Relaxed structures: Fm-3m Fe3Si(111) on Cmc21 Rb2Se3(110)

4 cells of Fe3Si(111) on 1 of Rb2Se3(110), with [1-21] along [1-10]; the film is strained by −0.7% and −2.9% in the plane and +1.9% along its normal. The learned potential PET-MAD placed the film on the substrate, for up to three pairs of terminations. DFT then relaxed up to 6 Å on each side of the interface, with the rest of the substrate held and the rest of the film rigid, and the same atoms of each slab alone.

The interface (48 Fe, 16 Rb, 24 Se and 16 Si atoms), relaxed in r2SCAN+rVV10:
104
Lattice="6.6706 0 0 0 7.8804 0 0 0 53.76" pbc="T T F"
Se 2.038 0.954 7.394
Rb 5.361 0.151 7.55
Se 0.811 2.461 8.745
Rb 1.753 6.047 9.498
Se 5.128 5.167 9.568
Se 0.154 1.2 10.657
Rb 3.538 2.198 10.677
Se 4.53 6.537 11.434
Se 2.99 5.165 12.657
Rb 6.354 3.94 12.779
Rb 1.05 0 13.765
Se 4.414 1.224 13.887
Se 2.891 2.616 15.094
Rb 3.892 6.161 15.816
Se 0.61 5.165 15.956
Se 2.225 1.224 16.92
Rb 5.613 2.221 17.059
Se 6.615 6.556 17.781
Se 5.091 5.165 18.988
Rb 1.785 3.94 19.11
Rb 3.151 0 20.096
Se 6.515 1.224 20.218
Se 4.992 2.616 21.425
Rb 5.993 6.161 22.148
Se 2.711 5.165 22.287
Se 4.327 1.224 23.251
Rb 1.044 2.221 23.39
Se 2.045 6.556 24.112
Se 0.522 5.165 25.319
Rb 3.886 3.94 25.441
Rb 5.252 0 26.427
Se 1.946 1.224 26.549
Se 0.433 2.619 27.818
Se 4.739 5.139 28.406
Rb 1.501 6.209 28.414
Rb 3.362 2.152 29.572
Se 6.663 1.335 29.785
Rb 6.126 4.505 31.16
Se 2.934 0.182 32.551
Se 2.918 4.159 32.555
Fe 4.036 2.155 33.816
Fe 4.042 6.142 33.832
Fe 0.777 0.215 33.892
Fe 0.856 4.137 34.026
Fe 3.007 0.21 34.939
Fe 6.329 2.168 34.887
Fe 6.342 6.129 34.885
Fe 3.072 4.147 34.953
Fe 5.276 0.207 35.544
Fe 5.325 4.15 35.55
Fe 1.895 2.189 35.602
Fe 1.902 6.109 35.612
Si 0.811 0.209 36.514
Si 4.158 2.182 36.48
Si 4.163 6.116 36.486
Si 0.829 4.149 36.57
Fe 3.062 0.209 37.293
Fe 6.39 2.174 37.305
Fe 3.079 4.149 37.304
Fe 6.393 6.125 37.306
Fe 5.296 0.209 38.114
Fe 1.957 2.181 38.126
Fe 5.307 4.15 38.119
Fe 1.959 6.118 38.129
Fe 4.2 2.179 38.948
Fe 0.862 0.21 38.965
Fe 0.866 4.149 38.981
Fe 4.201 6.12 38.95
Si 3.106 0.21 39.754
Si 6.441 2.18 39.754
Si 3.106 4.15 39.754
Si 6.441 6.12 39.754
Fe 5.33 0.21 40.579
Fe 1.994 2.18 40.579
Fe 5.33 4.15 40.579
Fe 1.994 6.12 40.579
Fe 0.883 0.21 41.404
Fe 4.218 2.18 41.404
Fe 0.883 4.15 41.404
Fe 4.218 6.12 41.404
Fe 3.106 0.21 42.23
Fe 6.441 2.18 42.23
Fe 3.106 4.15 42.23
Fe 6.441 6.12 42.23
Si 5.33 0.21 43.055
Si 1.994 2.18 43.055
Si 5.33 4.15 43.055
Si 1.994 6.12 43.055
Fe 0.883 0.21 43.88
Fe 4.218 2.18 43.88
Fe 0.883 4.15 43.88
Fe 4.218 6.12 43.88
Fe 3.106 0.21 44.705
Fe 6.441 2.18 44.705
Fe 3.106 4.15 44.705
Fe 6.441 6.12 44.705
Fe 5.33 0.21 45.531
Fe 1.994 2.18 45.531
Fe 5.33 4.15 45.531
Fe 1.994 6.12 45.531
Si 0.883 0.21 46.356
Si 4.218 2.18 46.356
Si 0.883 4.15 46.356
Si 4.218 6.12 46.356

The slab of Cmc21 Rb2Se3(110) alone (16 Rb and 24 Se atoms), relaxed in r2SCAN+rVV10:
40
Lattice="6.6706 0 0 0 7.8804 0 0 0 38.4" pbc="T T F"
Se 2.038 0.954 6.992
Rb 5.361 0.151 7.148
Se 0.811 2.461 8.343
Rb 1.753 6.047 9.096
Se 5.128 5.167 9.165
Se 0.154 1.2 10.255
Rb 3.538 2.198 10.275
Se 4.53 6.537 11.032
Se 2.99 5.165 12.255
Rb 6.354 3.94 12.377
Rb 1.05 0 13.363
Se 4.414 1.224 13.485
Se 2.891 2.616 14.692
Rb 3.892 6.161 15.414
Se 0.61 5.165 15.553
Se 2.225 1.224 16.518
Rb 5.613 2.221 16.657
Se 6.615 6.556 17.379
Se 5.091 5.165 18.586
Rb 1.785 3.94 18.708
Rb 3.151 0 19.694
Se 6.515 1.224 19.816
Se 4.992 2.616 21.023
Rb 5.993 6.161 21.745
Se 2.711 5.165 21.884
Se 4.327 1.224 22.849
Rb 1.044 2.221 22.988
Se 2.045 6.556 23.71
Se 0.522 5.165 24.917
Rb 3.886 3.94 25.039
Rb 5.252 0 26.025
Se 1.946 1.224 26.147
Se 0.426 2.612 27.374
Se 4.796 5.118 28.138
Rb 1.42 6.146 28.119
Se 6.479 1.215 29.214
Rb 3.182 2.104 29.298
Se 4.173 6.408 30.037
Rb 6.24 4.082 31.232
Se 2.881 4.936 31.361

The strained slab of Fm-3m Fe3Si(111) alone (48 Fe and 16 Si atoms), relaxed in r2SCAN+rVV10:
64
Lattice="6.6706 0 0 0 7.8804 0 0 0 25.6" pbc="T T F"
Fe 0.675 0.217 6.631
Fe 4.009 2.187 6.631
Fe 0.674 4.158 6.631
Fe 4.01 6.128 6.631
Fe 2.93 0.216 7.56
Fe 6.265 2.187 7.56
Fe 2.93 4.157 7.56
Fe 6.265 6.127 7.56
Fe 5.178 0.217 8.167
Fe 1.842 2.187 8.166
Fe 5.178 4.157 8.166
Fe 1.842 6.127 8.167
Si 0.739 0.217 9.174
Si 4.074 2.187 9.174
Si 0.739 4.157 9.174
Si 4.075 6.127 9.174
Fe 2.978 0.216 9.936
Fe 6.313 2.187 9.935
Fe 2.977 4.157 9.935
Fe 6.313 6.127 9.936
Fe 5.208 0.217 10.753
Fe 1.873 2.187 10.752
Fe 5.208 4.157 10.752
Fe 1.873 6.127 10.753
Fe 0.772 0.216 11.596
Fe 4.108 2.187 11.596
Fe 0.772 4.157 11.596
Fe 4.108 6.127 11.596
Si 3.014 0.216 12.387
Si 6.349 2.186 12.387
Si 3.014 4.157 12.387
Si 6.349 6.127 12.387
Fe 5.237 0.216 13.213
Fe 1.902 2.186 13.213
Fe 5.237 4.157 13.213
Fe 1.902 6.127 13.213
Fe 0.79 0.216 14.038
Fe 4.126 2.186 14.038
Fe 0.79 4.157 14.038
Fe 4.126 6.127 14.038
Fe 3.014 0.216 14.863
Fe 6.349 2.186 14.863
Fe 3.014 4.157 14.863
Fe 6.349 6.127 14.863
Si 5.237 0.216 15.688
Si 1.902 2.186 15.688
Si 5.237 4.157 15.688
Si 1.902 6.127 15.688
Fe 0.79 0.216 16.514
Fe 4.126 2.186 16.514
Fe 0.79 4.157 16.514
Fe 4.126 6.127 16.514
Fe 3.014 0.216 17.339
Fe 6.349 2.186 17.339
Fe 3.014 4.157 17.339
Fe 6.349 6.127 17.339
Fe 5.237 0.216 18.164
Fe 1.902 2.186 18.164
Fe 5.237 4.157 18.164
Fe 1.902 6.127 18.164
Si 0.79 0.216 18.989
Si 4.126 2.186 18.989
Si 0.79 4.157 18.989
Si 4.126 6.127 18.989

The interface (48 Fe, 16 Rb, 24 Se and 16 Si atoms), relaxed in r2SCAN+rVV10:
104
Lattice="6.6706 0 0 0 7.8804 0 0 0 51.84" pbc="T T F"
Se 2.038 0.954 6.622
Rb 5.361 0.151 6.777
Se 0.811 2.461 7.973
Rb 1.753 6.047 8.726
Se 5.128 5.167 8.795
Se 0.154 1.2 9.884
Rb 3.538 2.198 9.905
Se 4.53 6.537 10.662
Se 2.99 5.165 11.885
Rb 6.354 3.94 12.007
Rb 1.05 0 12.992
Se 4.414 1.224 13.114
Se 2.891 2.616 14.321
Rb 3.892 6.161 15.044
Se 0.61 5.165 15.183
Se 2.225 1.224 16.147
Rb 5.613 2.221 16.286
Se 6.615 6.556 17.009
Se 5.091 5.165 18.216
Rb 1.785 3.94 18.337
Rb 3.151 0 19.323
Se 6.515 1.224 19.445
Se 4.992 2.616 20.652
Rb 5.993 6.161 21.375
Se 2.711 5.165 21.514
Se 4.327 1.224 22.478
Rb 1.044 2.221 22.617
Se 2.045 6.556 23.34
Se 0.522 5.165 24.547
Rb 3.886 3.94 24.669
Rb 5.252 0 25.654
Se 1.946 1.224 25.776
Se 0.39 2.583 26.963
Se 4.551 5.173 27.736
Rb 1.33 6.156 27.749
Se 6.251 1.04 28.668
Rb 2.945 1.825 29.217
Se 4.34 6.594 29.598
Rb 6.178 3.905 30.251
Se 2.675 4.683 31.185
Si 1.713 3.307 32.94
Si 5.093 1.458 33.031
Si 1.754 7.39 33.044
Si 5.106 5.353 33.123
Fe 2.829 5.364 33.466
Fe 6.187 7.337 33.533
Fe 2.863 1.428 33.6
Fe 6.187 3.408 33.66
Fe 0.605 1.412 34.422
Fe 3.955 7.315 34.416
Fe 3.928 3.393 34.473
Fe 0.621 5.387 34.477
Fe 1.692 3.389 35.317
Fe 5.035 1.41 35.373
Fe 5.046 5.363 35.41
Fe 1.722 7.339 35.371
Si 2.794 1.43 36.119
Si 6.129 3.376 36.148
Si 2.797 5.349 36.064
Si 6.144 7.335 36.109
Fe 0.561 1.414 36.934
Fe 3.885 3.393 36.948
Fe 0.571 5.36 36.945
Fe 3.897 7.323 36.934
Fe 4.988 1.418 37.793
Fe 1.65 3.382 37.779
Fe 4.992 5.355 37.802
Fe 1.655 7.331 37.79
Fe 2.742 1.417 38.588
Fe 6.077 3.388 38.588
Fe 2.742 5.358 38.588
Fe 6.077 7.328 38.588
Si 0.519 1.417 39.413
Si 3.854 3.388 39.413
Si 0.519 5.358 39.413
Si 3.854 7.328 39.413
Fe 4.966 1.417 40.238
Fe 1.63 3.388 40.238
Fe 4.966 5.358 40.238
Fe 1.63 7.328 40.238
Fe 2.742 1.417 41.064
Fe 6.077 3.388 41.064
Fe 2.742 5.358 41.064
Fe 6.077 7.328 41.064
Fe 0.519 1.417 41.889
Fe 3.854 3.388 41.889
Fe 0.519 5.358 41.889
Fe 3.854 7.328 41.889
Si 4.966 1.417 42.714
Si 1.63 3.388 42.714
Si 4.966 5.358 42.714
Si 1.63 7.328 42.714
Fe 2.742 1.417 43.539
Fe 6.077 3.388 43.539
Fe 2.742 5.358 43.539
Fe 6.077 7.328 43.539
Fe 0.519 1.417 44.365
Fe 3.854 3.388 44.365
Fe 0.519 5.358 44.365
Fe 3.854 7.328 44.365
Fe 4.966 1.417 45.19
Fe 1.63 3.388 45.19
Fe 4.966 5.358 45.19
Fe 1.63 7.328 45.19

The strained slab of Fm-3m Fe3Si(111) alone (48 Fe and 16 Si atoms), relaxed in r2SCAN+rVV10:
64
Lattice="6.6706 0 0 0 7.8804 0 0 0 25.6" pbc="T T F"
Si 5.094 1.403 6.83
Si 1.759 3.373 6.83
Si 5.094 5.344 6.83
Si 1.759 7.314 6.83
Fe 2.853 1.403 7.358
Fe 6.188 3.373 7.358
Fe 2.853 5.343 7.358
Fe 6.188 7.314 7.358
Fe 0.621 1.403 8.226
Fe 3.956 3.373 8.226
Fe 0.621 5.344 8.226
Fe 3.956 7.314 8.226
Fe 5.058 1.403 9.171
Fe 1.722 3.373 9.171
Fe 5.058 5.343 9.171
Fe 1.722 7.313 9.171
Si 2.825 1.403 9.911
Si 6.16 3.373 9.911
Si 2.825 5.343 9.911
Si 6.16 7.313 9.911
Fe 0.598 1.403 10.733
Fe 3.933 3.373 10.733
Fe 0.598 5.343 10.733
Fe 3.933 7.313 10.733
Fe 5.033 1.403 11.59
Fe 1.697 3.373 11.59
Fe 5.033 5.343 11.59
Fe 1.697 7.313 11.59
Fe 2.796 1.403 12.387
Fe 6.131 3.373 12.387
Fe 2.796 5.343 12.387
Fe 6.131 7.313 12.387
Si 0.572 1.403 13.213
Si 3.907 3.373 13.213
Si 0.572 5.343 13.213
Si 3.907 7.313 13.213
Fe 5.019 1.403 14.038
Fe 1.684 3.373 14.038
Fe 5.019 5.343 14.038
Fe 1.684 7.313 14.038
Fe 2.796 1.403 14.863
Fe 6.131 3.373 14.863
Fe 2.796 5.343 14.863
Fe 6.131 7.313 14.863
Fe 0.572 1.403 15.688
Fe 3.907 3.373 15.688
Fe 0.572 5.343 15.688
Fe 3.907 7.313 15.688
Si 5.019 1.403 16.514
Si 1.684 3.373 16.514
Si 5.019 5.343 16.514
Si 1.684 7.313 16.514
Fe 2.796 1.403 17.339
Fe 6.131 3.373 17.339
Fe 2.796 5.343 17.339
Fe 6.131 7.313 17.339
Fe 0.572 1.403 18.164
Fe 3.907 3.373 18.164
Fe 0.572 5.343 18.164
Fe 3.907 7.313 18.164
Fe 5.019 1.403 18.989
Fe 1.684 3.373 18.989
Fe 5.019 5.343 18.989
Fe 1.684 7.313 18.989
